Relaxed surfaces of Li2AgAl (F-43m)

Miller indices refer to the conventional cell with roughly a = 6.3 Å. A slab's termination, or an adsorbate's site, needn't be the most stable one. Unless it was free, the lattice is the bulk crystal's, which may come from another functional.

A (111) slab (2 Ag, 2 Al and 4 Li atoms), relaxed in RPBE with the first 4 atoms held:
8
Lattice="4.5166 0 0 -2.2583 3.9115 0 0 0 20.8536" pbc="T T F"
Ag 2.258 1.304 9.044
Li 0 0 9.966
Li 0 2.608 10.888
Al 2.258 1.304 11.81
Li 0 0 7.233
Al 0 2.608 8.309
Ag 0 0 12.513
Li 0 2.608 13.515

A (111) slab (2 Ag, 2 Al and 4 Li atoms), relaxed in RPBE with the first 4 atoms held:
8
Lattice="4.5166 0 0 -2.2583 3.9115 0 0 0 20.8536" pbc="T T F"
Li 0 0 5.983
Al 0 2.608 7.059
Ag 2.258 1.304 7.794
Li 0 0 8.716
Li 0 2.608 9.765
Al 2.258 1.304 10.734
Ag 0 0 11.313
Li 0 2.608 12.374

A (111) slab (2 Ag, 2 Al and 4 Li atoms), relaxed in RPBE with the first 4 atoms held:
8
Lattice="4.5166 0 0 -2.2583 3.9115 0 0 0 20.8536" pbc="T T F"
Li 0 2.608 6.089
Ag 0 0 7.091
Al 2.258 1.304 7.794
Li 0 2.608 8.716
Li 0 0 9.753
Ag 2.258 1.304 10.807
Al 0 2.608 11.358
Li 0 0 12.478

A (111) slab with H2O added as an adsorbate (6 Ag, 6 Al, 2 H, 12 Li and 1 O atoms), relaxed in RPBE with the first 12 atoms held:
27
Lattice="0 7.8229 0 -6.7749 3.9115 0 0 0 20.8536" pbc="T T F"
Li 0 0 5.983
Li -2.258 3.911 5.983
Li -4.517 7.823 5.983
Al -4.517 2.608 7.059
Al 0 2.608 7.059
Al -2.258 6.519 7.059
Ag -2.258 1.304 7.794
Ag -4.517 5.215 7.794
Ag 0 5.215 7.794
Li 0 0 8.716
Li -2.258 3.911 8.716
Li -4.517 7.823 8.716
Li -0.007 2.618 9.784
Li -2.26 6.523 9.785
Li -4.536 10.43 9.853
Al -2.261 1.308 10.799
Al -4.528 5.224 10.793
Al -0.024 5.219 10.832
Ag -4.533 7.835 11.347
Ag -0.008 0.006 11.362
Ag -2.273 3.918 11.365
Li -0.029 2.609 12.446
Li -2.293 6.526 12.444
Li -4.435 2.623 12.67
H -6.06 9.563 14.098
O -5.371 10.189 14.412
H -5.878 10.996 14.624

A (111) slab with H2O added as an adsorbate (6 Ag, 6 Al, 2 H, 12 Li and 1 O atoms), relaxed in RPBE with the first 12 atoms held:
27
Lattice="0 7.8229 0 -6.7749 3.9115 0 0 0 20.8536" pbc="T T F"
Li -4.517 2.608 6.089
Li 0 2.608 6.089
Li -2.258 6.519 6.089
Ag 0 0 7.091
Ag -2.258 3.911 7.091
Ag -4.517 7.823 7.091
Al -2.258 1.304 7.794
Al -4.517 5.215 7.794
Al 0 5.215 7.794
Li -4.517 2.608 8.716
Li 0 2.608 8.716
Li -2.258 6.519 8.716
Li -6.765 3.911 9.761
Li -2.248 3.915 9.816
Li -4.515 7.822 9.759
Ag -2.248 1.3 10.821
Ag -4.507 5.217 10.849
Ag -6.764 9.132 10.855
Al -4.493 2.598 11.401
Al -0.002 2.609 11.415
Al -2.245 6.541 11.405
Li -6.735 3.896 12.518
Li -4.528 7.795 12.518
Li -2.303 4.044 12.753
H -2.361 2.201 14.192
H -1.066 2.935 14.539
O -2.032 3.075 14.487

A (111) slab with NH3 added as an adsorbate (6 Ag, 6 Al, 3 H, 12 Li and 1 N atoms), relaxed in RPBE with the first 12 atoms held:
28
Lattice="0 7.8229 0 -6.7749 3.9115 0 0 0 20.8536" pbc="T T F"
Li -4.517 2.608 6.089
Li 0 2.608 6.089
Li -2.258 6.519 6.089
Ag 0 0 7.091
Ag -2.258 3.911 7.091
Ag -4.517 7.823 7.091
Al -2.258 1.304 7.794
Al -4.517 5.215 7.794
Al 0 5.215 7.794
Li -4.517 2.608 8.716
Li 0 2.608 8.716
Li -2.258 6.519 8.716
Li -2.257 3.911 9.754
Li -4.517 7.821 9.753
Li -6.773 11.733 9.816
Ag -4.51 5.216 10.838
Ag -6.773 9.118 10.839
Ag -2.262 9.128 10.831
Al 0 2.6 11.409
Al -2.253 6.521 11.41
Al -4.515 10.429 11.409
Li -2.258 3.913 12.496
Li -4.52 7.82 12.494
Li -6.754 11.721 12.729
N -0.134 7.894 14.79
H -1.035 8.312 15.039
H -6.185 4.558 15.228
H -0.099 6.977 15.243

A (111) slab with NH3 added as an adsorbate (6 Ag, 6 Al, 3 H, 12 Li and 1 N atoms), relaxed in RPBE with the first 12 atoms held:
28
Lattice="0 7.8229 0 -6.7749 3.9115 0 0 0 20.8536" pbc="T T F"
Li 0 0 5.983
Li -2.258 3.911 5.983
Li -4.517 7.823 5.983
Al -4.517 2.608 7.059
Al 0 2.608 7.059
Al -2.258 6.519 7.059
Ag -2.258 1.304 7.794
Ag -4.517 5.215 7.794
Ag 0 5.215 7.794
Li 0 0 8.716
Li -2.258 3.911 8.716
Li -4.517 7.823 8.716
Li 0 2.608 9.783
Li -2.258 6.519 9.78
Li -4.517 2.608 9.852
Al -2.252 1.3 10.803
Al -4.516 5.222 10.804
Al -0.006 5.212 10.804
Ag -6.772 3.91 11.357
Ag -2.261 3.91 11.356
Ag -4.517 7.826 11.356
Li 0 2.608 12.436
Li -2.258 6.519 12.433
Li -4.518 2.608 12.648
N -4.505 2.609 14.711
H -4.196 3.507 15.093
H -3.877 9.719 15.093
H -5.432 10.248 15.106
